Relaxed structures: Immm K2PtS2(011) on F-43m ZnS(110)

6 cells of K2PtS2(011) on 6 of ZnS(110), with [100] along [001]; the film is strained by −0.8% and −2.5% in the plane and +1.5% along its normal. The learned potential PET-MAD placed the film on the substrate, for up to three pairs of terminations. DFT then relaxed up to 6 Å on each side of the interface, with the rest of the substrate held and the rest of the film rigid, and the same atoms of each slab alone.

The interface (48 K, 24 Pt, 108 S and 60 Zn atoms), relaxed in r2SCAN+rVV10:
240
Lattice="0 10.7409 0 -11.3925 0 0 0 0 53.76" pbc="T T F"
S -7.597 4.121 6.756
S -3.799 4.121 6.756
S -0.002 4.121 6.756
S -7.597 9.491 6.756
S -3.799 9.491 6.756
S -0.002 9.491 6.756
Zn -9.497 3.067 7.321
Zn -5.699 3.067 7.321
Zn -1.902 3.067 7.321
Zn -9.497 8.438 7.321
Zn -5.699 8.438 7.321
Zn -1.902 8.438 7.321
Zn -11.391 5.366 8.696
Zn -7.593 5.366 8.696
Zn -3.796 5.366 8.696
Zn -11.391 10.737 8.696
Zn -7.593 10.737 8.696
Zn -3.796 10.737 8.696
S -9.493 1.343 8.797
S -5.695 1.343 8.797
S -1.898 1.343 8.797
S -9.493 6.714 8.797
S -5.695 6.714 8.797
S -1.898 6.714 8.797
Zn -9.493 2.696 10.704
Zn -5.695 2.696 10.704
Zn -1.898 2.696 10.704
S -11.391 4.047 10.654
S -7.594 4.047 10.654
S -3.796 4.047 10.654
Zn -9.493 8.066 10.704
Zn -5.695 8.066 10.704
Zn -1.898 8.066 10.704
S -11.391 9.418 10.654
S -7.594 9.418 10.654
S -3.796 9.418 10.654
Zn -7.595 0 12.574
Zn -3.797 0 12.574
Zn 0 0 12.574
S -9.494 1.343 12.574
S -5.696 1.343 12.574
S -1.899 1.343 12.574
Zn -7.595 5.37 12.574
Zn -3.797 5.37 12.574
Zn 0 5.37 12.574
S -9.494 6.713 12.574
S -5.696 6.713 12.574
S -1.899 6.713 12.574
Zn -9.494 2.685 14.473
Zn -5.696 2.685 14.473
Zn -1.899 2.685 14.473
S -7.595 4.028 14.473
S -3.797 4.028 14.473
S 0 4.028 14.473
Zn -9.494 8.056 14.473
Zn -5.696 8.056 14.473
Zn -1.899 8.056 14.473
S -7.595 9.398 14.473
S -3.797 9.398 14.473
S 0 9.398 14.473
Zn -7.595 0 16.372
Zn -3.797 0 16.372
Zn 0 0 16.372
S -9.494 1.343 16.372
S -5.696 1.343 16.372
S -1.899 1.343 16.372
Zn -7.595 5.37 16.372
Zn -3.797 5.37 16.372
Zn 0 5.37 16.372
S -9.494 6.713 16.372
S -5.696 6.713 16.372
S -1.899 6.713 16.372
Zn -9.494 2.685 18.27
Zn -5.696 2.685 18.27
Zn -1.899 2.685 18.27
S -7.595 4.028 18.27
S -3.797 4.028 18.27
S 0 4.028 18.27
Zn -9.494 8.056 18.27
Zn -5.696 8.056 18.27
Zn -1.899 8.056 18.27
S -7.595 9.398 18.27
S -3.797 9.398 18.27
S 0 9.398 18.27
Zn -11.369 0.045 20.114
Zn -3.826 0.042 20.114
S -1.902 1.35 20.143
Zn -11.368 5.384 20.124
Zn -3.828 5.379 20.132
S -1.902 6.693 20.145
S -9.466 1.38 20.197
S -5.725 1.377 20.2
S -9.468 6.708 20.159
S -5.721 6.72 20.178
Zn -7.596 10.723 20.222
Zn -7.589 5.305 20.27
Zn -1.9 2.717 22.049
S -11.345 3.972 21.988
S -3.853 3.973 22.003
Zn -1.904 8.07 22.043
S -11.387 9.375 21.965
S -3.808 9.38 21.973
Zn -9.431 8.067 22.059
Zn -5.772 8.08 22.083
Zn -5.827 2.644 22.204
Zn -9.358 2.676 22.176
S -7.609 9.458 22.193
S -7.579 4.146 22.321
Zn -0.058 5.758 23.332
Zn -3.748 0.4 23.381
Zn -0.036 0.379 23.384
Zn -3.77 5.744 23.373
S -1.891 1.485 23.983
S -9.585 6.815 23.971
S -1.903 6.816 23.976
S -5.588 6.892 24.046
S -9.524 1.346 24.055
S -5.7 1.26 24.06
Zn -7.638 10.672 24.322
Zn -7.57 5.742 24.361
K -10.531 4.047 26.29
K -4.63 9.475 26.292
S -7.832 9.673 26.562
K -4.617 2.417 26.664
K -10.542 7.813 26.682
S -7.888 5.832 26.773
K -4.549 5.964 26.772
K -10.513 0.625 26.861
S -7.913 2.46 26.951
S -2.141 4.185 27.081
S -2.265 0.544 27.245
S -2.227 7.813 27.244
Pt -7.026 7.765 27.896
Pt -7.042 0.617 28.078
Pt -7.016 4.185 28.207
Pt -1.33 2.391 28.391
Pt -1.29 5.973 28.38
Pt -1.323 9.554 28.507
S -6.175 9.488 29.238
S -6.228 6.115 29.385
S -6.217 2.35 29.494
S -0.355 4.175 29.569
S -0.422 0.64 29.706
S -0.359 7.733 29.666
K -9.26 2.409 30.049
K -3.565 4.187 30.048
K -9.256 5.949 30.011
K -3.62 0.578 30.071
K -3.56 7.785 30.102
K -9.218 9.561 30.065
K -6.365 0.607 32.241
K -0.669 2.397 32.241
K -6.365 4.187 32.241
K -0.669 5.977 32.241
K -6.365 7.768 32.241
K -0.669 9.558 32.241
S -9.497 0.607 32.75
S -3.801 2.397 32.75
S -9.497 4.187 32.75
S -3.801 5.977 32.75
S -9.497 7.767 32.75
S -3.801 9.557 32.75
Pt -2.893 0.605 33.998
Pt -8.59 2.395 33.998
Pt -2.893 4.185 33.998
Pt -8.59 5.975 33.998
Pt -2.893 7.765 33.998
Pt -8.59 9.555 33.998
S -7.687 0.605 35.245
S -1.991 2.395 35.245
S -7.687 4.185 35.245
S -1.991 5.975 35.245
S -7.687 7.766 35.245
S -1.991 9.556 35.245
K -10.818 0.603 35.754
K -5.122 2.393 35.754
K -10.818 4.183 35.754
K -5.122 5.973 35.754
K -10.818 7.763 35.754
K -5.122 9.553 35.754
K -2.206 0.607 37.95
K -7.902 2.397 37.95
K -2.206 4.187 37.95
K -7.902 5.977 37.95
K -2.206 7.768 37.95
K -7.902 9.558 37.95
S -5.339 0.607 38.46
S -11.035 2.397 38.46
S -5.339 4.187 38.46
S -11.035 5.977 38.46
S -5.339 7.767 38.46
S -11.035 9.557 38.46
Pt -10.127 0.605 39.707
Pt -4.431 2.395 39.707
Pt -10.127 4.185 39.707
Pt -4.431 5.975 39.707
Pt -10.127 7.765 39.707
Pt -4.431 9.555 39.707
S -3.529 0.605 40.954
S -9.225 2.395 40.954
S -3.529 4.185 40.954
S -9.225 5.975 40.954
S -3.529 7.766 40.954
S -9.225 9.556 40.954
K -6.659 0.603 41.463
K -0.963 2.393 41.463
K -6.659 4.183 41.463
K -0.963 5.973 41.463
K -6.659 7.763 41.463
K -0.963 9.553 41.463
K -9.472 0.599 43.611
K -3.776 2.389 43.611
K -9.472 4.179 43.611
K -3.776 5.97 43.611
K -9.472 7.76 43.611
K -3.776 9.55 43.611
S -1.21 0.6 44.14
S -6.906 2.39 44.14
S -1.21 4.18 44.14
S -6.906 5.971 44.14
S -1.21 7.761 44.14
S -6.906 9.551 44.14
Pt -5.994 0.599 45.386
Pt -0.298 2.389 45.386
Pt -5.994 4.179 45.386
Pt -0.298 5.969 45.386
Pt -5.994 7.759 45.386
Pt -0.298 9.549 45.386
S -10.83 0.601 46.654
S -5.134 2.391 46.654
S -10.83 4.181 46.654
S -5.134 5.971 46.654
S -10.83 7.762 46.654
S -5.134 9.552 46.654
K -2.618 0.593 47.04
K -8.314 2.384 47.04
K -2.618 4.174 47.04
K -8.314 5.964 47.04
K -2.618 7.754 47.04
K -8.314 9.544 47.04

The strained slab of Immm K2PtS2(011) alone (48 K, 24 Pt and 48 S atoms), relaxed in r2SCAN+rVV10:
120
Lattice="0 10.7409 0 -11.3925 0 0 0 0 33.6" pbc="T T F"
K -10.446 0.611 6.629
K -4.749 2.401 6.633
K -10.445 4.192 6.63
K -4.75 5.981 6.628
K -10.446 7.772 6.63
K -4.75 9.562 6.629
S -2.225 0.611 6.967
S -7.922 2.402 6.967
S -2.225 4.192 6.967
S -7.922 5.982 6.966
S -2.226 7.772 6.967
S -7.922 9.563 6.967
Pt -7.058 0.612 8.245
Pt -1.362 2.401 8.245
Pt -7.058 4.192 8.245
Pt -1.362 5.982 8.245
Pt -7.058 7.772 8.244
Pt -1.362 9.562 8.245
S -0.457 0.611 9.506
S -6.154 2.402 9.506
S -0.457 4.192 9.505
S -6.153 5.982 9.505
S -0.458 7.772 9.506
S -6.153 9.562 9.505
K -3.575 0.611 10.029
K -9.271 2.401 10.028
K -3.575 4.192 10.028
K -9.27 5.982 10.028
K -3.575 7.771 10.029
K -9.271 9.561 10.028
K -6.383 0.609 12.192
K -0.687 2.399 12.192
K -6.383 4.19 12.192
K -0.687 5.98 12.192
K -6.383 7.77 12.192
K -0.687 9.56 12.192
S -9.515 0.609 12.702
S -3.819 2.399 12.702
S -9.515 4.189 12.702
S -3.819 5.98 12.702
S -9.515 7.77 12.702
S -3.819 9.56 12.702
Pt -2.911 0.607 13.949
Pt -8.608 2.397 13.949
Pt -2.911 4.187 13.949
Pt -8.608 5.977 13.949
Pt -2.911 7.768 13.949
Pt -8.608 9.558 13.949
S -7.705 0.607 15.196
S -2.009 2.397 15.196
S -7.705 4.188 15.196
S -2.009 5.978 15.196
S -7.705 7.768 15.196
S -2.009 9.558 15.196
K -10.836 0.605 15.705
K -5.139 2.395 15.705
K -10.836 4.185 15.705
K -5.139 5.975 15.705
K -10.836 7.766 15.705
K -5.139 9.556 15.705
K -2.224 0.609 17.902
K -7.92 2.399 17.902
K -2.224 4.19 17.902
K -7.92 5.98 17.902
K -2.224 7.77 17.902
K -7.92 9.56 17.902
S -5.356 0.609 18.412
S -11.053 2.399 18.412
S -5.356 4.189 18.412
S -11.053 5.98 18.412
S -5.356 7.77 18.412
S -11.053 9.56 18.412
Pt -10.145 0.607 19.659
Pt -4.449 2.397 19.659
Pt -10.145 4.187 19.659
Pt -4.449 5.977 19.659
Pt -10.145 7.768 19.659
Pt -4.449 9.558 19.659
S -3.546 0.607 20.906
S -9.243 2.397 20.906
S -3.546 4.188 20.906
S -9.243 5.978 20.906
S -3.546 7.768 20.906
S -9.243 9.558 20.906
K -6.677 0.605 21.415
K -0.981 2.395 21.415
K -6.677 4.185 21.415
K -0.981 5.975 21.415
K -6.677 7.766 21.415
K -0.981 9.556 21.415
K -9.49 0.602 23.563
K -3.794 2.392 23.563
K -9.49 4.182 23.563
K -3.794 5.972 23.563
K -9.49 7.762 23.563
K -3.794 9.552 23.563
S -1.228 0.602 24.092
S -6.924 2.393 24.092
S -1.228 4.183 24.092
S -6.924 5.973 24.092
S -1.228 7.763 24.092
S -6.924 9.553 24.092
Pt -6.012 0.601 25.338
Pt -0.316 2.391 25.338
Pt -6.012 4.181 25.338
Pt -0.316 5.971 25.338
Pt -6.012 7.762 25.338
Pt -0.316 9.552 25.338
S -10.848 0.603 26.605
S -5.152 2.393 26.605
S -10.848 4.184 26.605
S -5.152 5.974 26.605
S -10.848 7.764 26.605
S -5.152 9.554 26.605
K -2.636 0.596 26.992
K -8.332 2.386 26.992
K -2.636 4.176 26.992
K -8.332 5.966 26.992
K -2.636 7.756 26.992
K -8.332 9.546 26.992
